Relaxed point defects in Rh18Zn10SiB8 (P4/mbm)

Each is one defect in a periodic cell, named by the atoms that it adds and removes. Nearby atoms may have rearranged, and its site needn't be the most stable one. Unless it was free, the lattice is the bulk crystal's, which may come from another functional.

One interstitial H atom (B32HRh72Si4Zn40), relaxed in r2SCAN with the lattice free:
149
Lattice="0 0 5.7041 0.0007 -17.6896 8.5561 17.6889 17.6889 -17.1122" pbc="T T T"
Zn 17.139 14.262 -12.848
Rh 16.28 7.434 -11.421
Rh 14.628 9.713 -11.421
Rh 12.526 11.624 -11.421
Rh 16.829 11.914 -11.421
Rh 14.918 14.016 -11.421
B 17.02 5.939 -9.996
B 14.785 8.176 -9.995
Zn 12.28 9.403 -9.994
Zn 16.805 9.737 -9.995
Zn 14.671 11.871 -9.995
Zn 17.139 14.262 -9.994
Rh 16.662 1.757 -8.569
Rh 16.115 4.559 -8.569
Rh 13.416 7.263 -8.569
Rh 16.28 7.434 -8.569
Rh 10.626 7.809 -8.569
Rh 14.628 9.713 -8.569
Rh 12.525 11.625 -8.569
Rh 16.829 11.914 -8.569
Rh 14.917 14.017 -8.569
Zn 14.277 0.552 -7.142
Zn 11.88 3.026 -7.145
B 15.552 2.961 -7.143
Zn 13.93 5.076 -7.143
Zn 9.413 5.41 -7.142
B 17.02 5.939 -7.142
B 11.825 6.699 -7.142
B 14.785 8.176 -7.143
Si 8.855 8.837 -7.145
Zn 12.28 9.403 -7.144
Zn 16.805 9.737 -7.143
Zn 14.671 11.871 -7.143
Rh 15.937 -1.041 -5.717
Rh 11.916 0.868 -5.717
Rh 16.664 1.758 -5.717
Rh 14.025 2.771 -5.717
Rh 9.723 3.072 -5.717
Rh 16.116 4.559 -5.717
Rh 11.631 5.173 -5.717
Rh 7.855 7.063 -5.717
Rh 13.418 7.263 -5.717
Rh 10.632 7.814 -5.717
B 14.734 -2.146 -4.29
B 11.765 -0.672 -4.292
Zn 14.277 0.552 -4.292
Zn 9.743 0.887 -4.289
B 8.197 2.916 -4.307
Zn 11.88 3.026 -4.288
B 15.552 2.961 -4.291
Zn 13.93 5.076 -4.291
Zn 9.413 5.41 -4.291
B 6.714 5.888 -4.289
B 11.825 6.699 -4.291
Si 8.855 8.837 -4.288
Rh 10.429 -4.288 -2.865
Rh 13.141 -1.576 -2.865
Rh 10.271 -1.418 -2.865
Rh 15.936 -1.041 -2.865
Rh 11.919 0.865 -2.865
Rh 7.451 1.402 -2.865
Rh 4.617 1.654 -2.865
H 6.085 2.768 -2.865
Rh 14.025 2.771 -2.865
Rh 9.711 3.077 -2.865
Rh 7.199 4.236 -2.865
Rh 11.629 5.173 -2.865
Rh 7.85 7.043 -2.865
B 10.999 -5.881 -1.439
Zn 12.615 -3.762 -1.438
B 9.525 -2.912 -1.438
B 14.734 -2.146 -1.439
Zn 7.966 -0.89 -1.44
B 11.765 -0.672 -1.438
B 5.937 0.656 -1.423
Zn 9.743 0.887 -1.44
B 2.965 2.139 -1.44
B 8.197 2.916 -1.423
Zn 4.989 3.864 -1.379
B 6.714 5.888 -1.44
Rh 9.894 -7.084 -0.013
Rh 6.082 -5.172 -0.013
Rh 10.428 -4.288 -0.013
Rh 7.985 -3.063 -0.013
Rh 3.68 -2.778 -0.013
Rh 13.141 -1.575 -0.013
Rh 10.271 -1.418 -0.013
Rh 5.781 -0.87 -0.013
Rh 1.79 0.998 -0.013
Rh 7.45 1.403 -0.013
Rh 4.577 1.61 -0.013
Rh 7.243 4.276 -0.013
B 5.892 -6.699 1.413
B 10.999 -5.881 1.414
Zn 8.301 -5.424 1.412
Zn 3.777 -5.077 1.414
Zn 12.615 -3.762 1.413
B 2.154 -2.972 1.413
Zn 5.827 -3.027 1.416
B 9.525 -2.912 1.412
Zn 7.966 -0.89 1.415
Zn 3.443 -0.56 1.413
Si 0.016 -0.002 1.416
B 5.937 0.656 1.397
B 2.965 2.139 1.415
Zn 4.989 3.864 1.353
Rh 7.096 -7.809 2.839
Rh 4.294 -7.262 2.839
Rh 9.894 -7.083 2.839
Rh 6.082 -5.172 2.839
Rh 1.59 -4.563 2.839
Rh 7.988 -3.066 2.839
Rh 3.68 -2.776 2.839
Rh 1.044 -1.773 2.839
Rh 5.776 -0.858 2.839
Rh 1.81 1.003 2.839
Zn 5.418 -9.364 4.269
B 2.914 -8.167 4.266
B 5.892 -6.699 4.265
B 0.677 -5.932 4.265
Zn 8.301 -5.424 4.267
Zn 3.777 -5.077 4.265
B 2.154 -2.972 4.266
Zn 5.827 -3.027 4.263
Zn 3.443 -0.56 4.266
Si 0.016 -0.002 4.263
Rh 2.736 -14.026 5.691
Rh 0.871 -11.897 5.691
Rh 5.19 -11.572 5.691
Rh 3.061 -9.707 5.691
Rh 7.095 -7.811 5.691
Rh 1.419 -7.427 5.691
Rh 4.294 -7.263 5.691
Rh 1.59 -4.565 5.691
Rh 1.039 -1.779 5.691
Zn 0.528 -14.254 7.114
Zn 3.034 -11.87 7.12
Zn 0.887 -9.723 7.118
Zn 5.418 -9.364 7.114
B 2.914 -8.167 7.117
B 0.677 -5.932 7.117
Rh 2.717 -14.034 8.543
Rh 0.869 -11.898 8.543
Rh 5.198 -11.553 8.543
Rh 3.062 -9.705 8.543
Rh 1.419 -7.427 8.543
Zn 0.528 -14.254 9.973
Zn 3.034 -11.87 9.967
Zn 0.887 -9.723 9.969
